Relaxed surfaces of Mn2FeGe3 (Cmmm)

Miller indices refer to the conventional cell with roughly a = 5.1 Å, b = 8.6 Å, c = 4.1 Å. A slab's termination, or an adsorbate's site, needn't be the most stable one. Unless it was free, the lattice is the bulk crystal's, which may come from another functional.

A (001) slab (3 Fe, 9 Ge and 6 Mn atoms, net moment 17.9 μB), relaxed in RPBE with the first 8 atoms held:
18
Lattice="5.0547 0 0 -2.4631 4.414 0 0 0 24.5638" pbc="T T F"
Ge 3.813 0.729 5.858
Ge -1.221 3.685 5.858
Mn 2.527 0 7.948
Mn -1.232 2.207 7.948
Ge 1.296 2.207 7.896
Fe 0 0 7.97
Ge 3.798 0.738 10.004
Ge -1.207 3.676 10.004
Fe 0 0 12.047
Mn 2.527 0 12.082
Mn -1.232 2.207 12.082
Ge 1.296 2.207 12.073
Ge 3.815 0.728 14.121
Ge -1.223 3.686 14.121
Fe 0 0 16.062
Mn 2.527 0 16.212
Mn -1.232 2.207 16.212
Ge 1.296 2.207 16.481

A (001) slab with H added as an adsorbate (9 Fe, 27 Ge, 1 H and 18 Mn atoms, net moment 53 μB), relaxed in RPBE with the first 24 atoms held:
55
Lattice="-7.5179 4.414 0 -0.1285 -8.828 0 0 0 24.5638" pbc="T T F"
Ge -1.35 -5.143 5.858
Ge -3.833 -3.685 5.858
Ge -3.813 -0.729 5.858
Ge -6.296 0.729 5.858
Ge -1.242 0.729 5.858
Ge -6.276 3.685 5.858
Mn -1.36 -6.621 7.948
Mn -5.119 -4.414 7.948
Mn -0.064 -4.414 7.948
Ge -6.351 -2.207 7.896
Mn -3.823 -2.207 7.948
Ge -1.296 -2.207 7.896
Mn -2.527 0 7.948
Mn -6.286 2.207 7.948
Ge -3.759 2.207 7.896
Fe -2.592 -4.414 7.97
Fe -5.055 0 7.97
Fe 0 0 7.97
Ge -1.335 -5.152 10.004
Ge -3.848 -3.676 10.004
Ge -3.798 -0.738 10.004
Ge -6.311 0.738 10.004
Ge -1.257 0.738 10.004
Ge -6.261 3.676 10.004
Fe -2.595 -4.417 12.049
Fe -5.054 0.004 12.049
Fe 0 0 12.05
Mn -1.358 -6.623 12.087
Mn -5.12 -4.414 12.076
Mn -0.065 -4.411 12.082
Ge -6.349 -2.204 12.073
Mn -3.826 -2.208 12.082
Ge -1.298 -2.21 12.073
Mn -2.525 -0.001 12.087
Mn -6.287 2.208 12.076
Ge -3.759 2.207 12.073
Ge -1.35 -5.142 14.122
Ge -3.842 -3.692 14.12
Ge -3.814 -0.729 14.122
Ge -6.295 0.74 14.12
Ge -1.232 0.723 14.123
Ge -6.283 3.689 14.122
Fe -2.601 -4.419 16.055
Fe -5.055 0.011 16.055
Fe -0.003 0.002 16.109
Mn -1.352 -6.622 16.225
Mn -5.11 -4.415 16.204
Mn -3.824 -2.221 16.197
Mn -7.57 0.008 16.197
Mn -2.523 -0.006 16.225
Mn -6.281 2.2 16.204
Ge -3.755 2.205 16.449
Ge -6.333 -2.18 16.454
Ge -1.311 -2.236 16.454
H -6.341 3.723 17.174

A (001) slab with S added as an adsorbate (9 Fe, 27 Ge, 18 Mn and 1 S atoms, net moment 52.1 μB), relaxed in RPBE with the first 24 atoms held:
55
Lattice="-7.5179 4.414 0 -0.1285 -8.828 0 0 0 24.5638" pbc="T T F"
Ge -1.35 -5.143 5.858
Ge -3.833 -3.685 5.858
Ge -3.813 -0.729 5.858
Ge -6.296 0.729 5.858
Ge -1.242 0.729 5.858
Ge -6.276 3.685 5.858
Mn -1.36 -6.621 7.948
Mn -5.119 -4.414 7.948
Mn -0.064 -4.414 7.948
Ge -6.351 -2.207 7.896
Mn -3.823 -2.207 7.948
Ge -1.296 -2.207 7.896
Mn -2.527 0 7.948
Mn -6.286 2.207 7.948
Ge -3.759 2.207 7.896
Fe -2.592 -4.414 7.97
Fe -5.055 0 7.97
Fe 0 0 7.97
Ge -1.335 -5.152 10.004
Ge -3.848 -3.676 10.004
Ge -3.798 -0.738 10.004
Ge -6.311 0.738 10.004
Ge -1.257 0.738 10.004
Ge -6.261 3.676 10.004
Fe -2.587 -4.41 12.047
Fe -5.06 0.003 12.048
Fe -0.002 -0.006 12.047
Ge -3.885 -6.617 12.075
Mn -1.357 -6.619 12.087
Mn -5.12 -4.418 12.087
Ge -6.353 -2.211 12.075
Mn -3.828 -2.203 12.085
Ge -1.298 -2.206 12.074
Mn -7.577 0.003 12.07
Mn -2.533 0.002 12.085
Mn -6.286 2.201 12.07
Ge -1.326 -5.124 14.121
Ge -3.834 -3.677 14.117
Ge -3.835 -0.716 14.12
Ge -1.249 0.726 14.117
Ge -6.282 3.655 14.121
Ge -6.302 0.732 14.153
Fe -2.577 -4.387 16.041
Fe -0.016 -0.026 16.041
Fe -5.051 -0.002 16.114
Mn -1.359 -6.604 16.193
Mn -5.133 -4.423 16.193
Mn -0.08 -4.407 16.231
Mn -3.852 -2.204 16.234
Mn -2.545 0.024 16.234
Mn -6.3 2.217 16.231
Ge -3.853 -6.557 16.392
Ge -6.39 -2.269 16.392
Ge -1.324 -2.191 16.391
S -6.23 0.69 17.888

A (001) slab (9 Fe, 27 Ge and 18 Mn atoms, net moment 53.6 μB), relaxed in RPBE with the first 24 atoms held:
54
Lattice="-7.5179 4.414 0 -0.1285 -8.828 0 0 0 24.5638" pbc="T T F"
Ge -1.35 -5.143 5.858
Ge -3.833 -3.685 5.858
Ge -3.813 -0.729 5.858
Ge -6.296 0.729 5.858
Ge -1.242 0.729 5.858
Ge -6.276 3.685 5.858
Mn -1.36 -6.621 7.948
Mn -5.119 -4.414 7.948
Mn -0.064 -4.414 7.948
Ge -6.351 -2.207 7.896
Mn -3.823 -2.207 7.948
Ge -1.296 -2.207 7.896
Mn -2.527 0 7.948
Mn -6.286 2.207 7.948
Ge -3.759 2.207 7.896
Fe -2.592 -4.414 7.97
Fe -5.055 0 7.97
Fe 0 0 7.97
Ge -1.335 -5.152 10.004
Ge -3.848 -3.676 10.004
Ge -3.798 -0.738 10.004
Ge -6.311 0.738 10.004
Ge -1.257 0.738 10.004
Ge -6.261 3.676 10.004
Fe -2.592 -4.414 12.046
Fe -5.055 0 12.046
Fe 0 0 12.046
Mn -1.36 -6.621 12.083
Mn -5.119 -4.414 12.083
Mn -0.064 -4.414 12.083
Ge -6.351 -2.207 12.074
Mn -3.823 -2.207 12.083
Ge -1.296 -2.207 12.073
Mn -2.527 0 12.083
Mn -6.286 2.207 12.083
Ge -3.759 2.207 12.074
Ge -1.351 -5.142 14.122
Ge -3.832 -3.686 14.122
Ge -3.814 -0.728 14.122
Ge -6.295 0.728 14.122
Ge -1.24 0.728 14.122
Ge -6.278 3.686 14.122
Fe -2.591 -4.414 16.058
Fe -5.055 0 16.058
Fe 0 0 16.058
Mn -1.36 -6.621 16.216
Mn -5.119 -4.414 16.216
Mn -0.064 -4.415 16.218
Mn -3.824 -2.207 16.218
Mn -2.527 0.001 16.218
Mn -6.285 2.207 16.218
Ge -3.887 -6.62 16.479
Ge -6.351 -2.208 16.479
Ge -1.296 -2.207 16.477
